Relaxed surfaces of Ga4AsBi3 (I-42m)

Miller indices refer to the conventional cell with roughly a = 6.2 Å, c = 12.4 Å. A slab's termination, or an adsorbate's site, needn't be the most stable one. Unless it was free, the lattice is the bulk crystal's, which may come from another functional.

A (110) slab (3 As, 9 Bi and 12 Ga atoms), relaxed in r2SCAN with the first 8 atoms held:
24
Lattice="7.5586 0 0 -2.5039 7.1318 0 0 0 25.5484" pbc="T T F"
Ga 3.721 2.72 11.601
Bi 3.779 0 11.762
Bi -1.252 3.566 11.762
Ga -1.31 6.286 11.924
As 0 0 13.948
Ga -0.023 2.497 13.948
Bi 2.527 3.566 13.948
Ga 2.691 6.327 13.948
Bi -1.146 3.443 7.082
Bi 1.426 7.073 7.082
Ga -0.898 5.994 7.907
Ga 4.047 2.489 8.053
Ga 0.096 2.806 9.472
Ga 2.439 6.112 9.472
As 2.487 3.594 9.595
Bi 7.499 0.042 9.671
Ga -1.383 6.337 16.021
Bi 3.738 0.018 16.128
Bi 6.276 3.599 16.128
Ga 3.699 2.735 16.325
Ga 0.48 2.49 17.856
Ga 2.865 5.854 17.856
As 2.647 3.481 18.431
Bi -2.27 6.966 18.56

A (110) slab (6 As, 18 Bi and 24 Ga atoms), relaxed in r2SCAN with the first 22 atoms held:
48
Lattice="7.5586 0 0 -2.5509 14.2636 0 0 0 27.5722" pbc="T T F"
Ga 3.838 2.72 11.601
Ga -1.217 9.852 11.601
Bi 3.779 0 11.762
Bi 1.252 3.566 11.762
Bi -1.275 7.132 11.762
Bi 3.756 10.698 11.762
Ga 1.31 6.286 11.924
Ga 3.814 13.418 11.924
As 0 0 13.948
Ga 0.023 2.497 13.948
Bi 5.031 3.566 13.948
Ga 4.868 6.327 13.948
As 2.504 7.132 13.948
Ga 2.527 9.629 13.948
Bi -0.023 10.698 13.948
Ga -0.187 13.458 13.948
Ga 1.31 6.286 15.971
Ga 3.814 13.418 15.971
Bi 3.779 0 16.133
Bi 1.252 3.566 16.133
Bi -1.275 7.132 16.133
Bi 3.756 10.698 16.133
Bi 3.66 10.544 7.142
Bi 1.068 14.26 7.099
Bi 1.47 4.173 7.58
Bi -0.733 7.107 7.659
Ga 3.386 13.12 7.927
Ga 3.554 2.534 8.144
Ga -1.541 9.625 8.174
Ga -0.04 2.857 9.449
Bi 2.197 6.877 9.362
Ga 5 6.145 9.462
Ga 2.359 9.771 9.478
Ga 0.062 13.276 9.471
Bi 0.06 0.08 9.656
As 5.143 3.617 9.659
As 0.044 10.783 9.655
Ga -1.161 9.887 16.246
Ga 3.864 2.743 16.314
Ga 7.056 2.479 17.874
Ga 4.664 5.809 17.893
Ga 2.036 9.531 17.901
Ga -0.436 13.036 17.865
As -0.122 10.639 18.401
As 4.883 3.441 18.462
Bi 2.178 6.861 18.533
Bi 4.682 14.07 18.539
Ga 5.141 8.987 18.678

A (102) slab (5 As, 15 Bi and 20 Ga atoms), relaxed in r2SCAN:
40
Lattice="6.1811 0 0 0 17.4626 0 0 0 23.4643" pbc="T T F"
Bi 3.158 15.295 7.036
Bi 3.13 2.087 7.069
Bi 3.274 6.67 7.067
As 3.133 10.886 7.3
Ga 1.912 4.438 7.789
Ga 1.892 8.864 7.874
Ga 2.016 12.963 7.896
Ga 1.705 17.402 7.979
Ga 4.608 2.006 9.411
Ga 4.371 10.948 9.442
Ga 4.539 15.409 9.428
Bi 6.024 4.372 9.517
Bi 6.04 13.113 9.529
Ga 4.339 6.553 9.618
Bi 6.017 8.744 9.626
As 6.028 17.419 9.579
Ga 1.307 0.008 11.618
Bi 3.009 2.161 11.647
Ga 1.544 4.476 11.666
As 2.961 6.543 11.732
Bi 2.989 15.275 11.732
Ga 1.544 8.611 11.798
Bi 3.009 10.926 11.817
Ga 1.307 13.079 11.846
Bi 6.017 4.342 13.838
Ga 4.339 6.534 13.846
Bi 6.024 8.715 13.947
As 6.028 13.131 13.885
Bi 6.04 17.436 13.935
Ga 4.371 2.139 14.022
Ga 4.539 15.14 14.036
Ga 4.608 11.081 14.054
Ga 1.705 13.147 15.486
Ga 2.016 0.124 15.568
Ga 1.892 4.223 15.59
Ga 1.912 8.649 15.675
As 3.133 2.201 16.164
Bi 3.274 6.416 16.397
Bi 3.13 11 16.396
Bi 3.158 15.255 16.428

A (101) slab (6 As, 18 Bi and 24 Ga atoms), relaxed in r2SCAN:
48
Lattice="6.1811 0 0 0 13.7957 0 0 0 31.038" pbc="T T F"
Bi 5.709 5.889 7.392
Bi 0.026 1.357 8.238
Bi 3.485 7.923 8.175
Ga 4.763 3.663 8.613
Ga 2.631 10.895 9.105
Ga 1.63 6.164 9.281
Ga 5.069 13.11 9.695
As 0.041 10.936 9.977
As 2.853 4.1 10.073
Ga 1.436 2.088 10.509
Ga 4.632 9.003 10.487
Bi 2.962 13.735 11.342
Bi 6.162 6.91 11.375
Ga 4.429 4.83 11.911
Ga 1.312 11.62 12.016
Bi 6.075 2.733 12.717
Bi 3.027 9.573 12.719
Ga 4.414 0.706 13.548
Ga 1.329 7.57 13.628
Bi 3.042 5.514 14.162
Bi 6.079 12.428 14.187
Ga 1.584 3.307 14.837
Ga 4.672 10.189 14.854
As 2.996 1.355 15.486
As 6.087 8.261 15.552
Ga 4.674 6.309 16.201
Ga 1.581 13.223 16.184
Bi 6.133 4.102 16.876
Bi 2.988 10.983 16.851
Ga 4.42 2.046 17.41
Ga 1.323 8.909 17.49
Bi 6.118 0.043 18.319
Bi 2.985 6.883 18.321
Ga 4.403 11.791 19.022
Ga 1.339 4.786 19.128
Bi 3.071 2.706 19.663
Bi 6.052 9.677 19.696
Ga 4.527 7.528 20.529
Ga 1.541 0.613 20.551
As 5.944 5.516 20.965
As 3.132 12.475 21.061
Ga 1.978 10.302 21.343
Ga 4.72 3.452 21.757
Ga 5.722 12.517 21.933
Ga 1.672 5.953 22.425
Bi 3.117 8.258 22.8
Bi 0.394 1.693 22.863
Bi 2.619 3.727 23.646

A (112) slab (3 As, 9 Bi and 12 Ga atoms), relaxed in r2SCAN with the first 12 atoms held:
24
Lattice="7.5586 0 0 0 8.7415 0 0 0 24.9347" pbc="T T F"
Ga 5.054 4.371 10.573
Ga 4.868 0 10.837
Ga 1.31 2.024 10.796
Ga 1.31 6.718 10.796
As 2.504 0 11.642
Bi 6.283 2.185 11.642
Bi 2.504 4.371 11.642
Bi 6.283 6.556 11.642
Ga 2.527 0 14.139
Ga 6.342 2.347 14.362
Ga 2.34 4.371 14.403
Ga 6.342 6.394 14.362
Ga 3.724 2.233 7.944
Ga 3.724 6.508 7.944
Bi 1.017 1.851 7.997
Ga 7.538 4.371 8.009
Bi 1.017 6.891 7.997
Bi 5.324 0 8.065
As 5.002 4.371 8.054
As 7.547 4.371 15.197
Bi 0.005 0 15.358
Bi 3.72 2.178 15.448
Bi 3.72 6.564 15.448
Ga 1.99 4.371 17.12
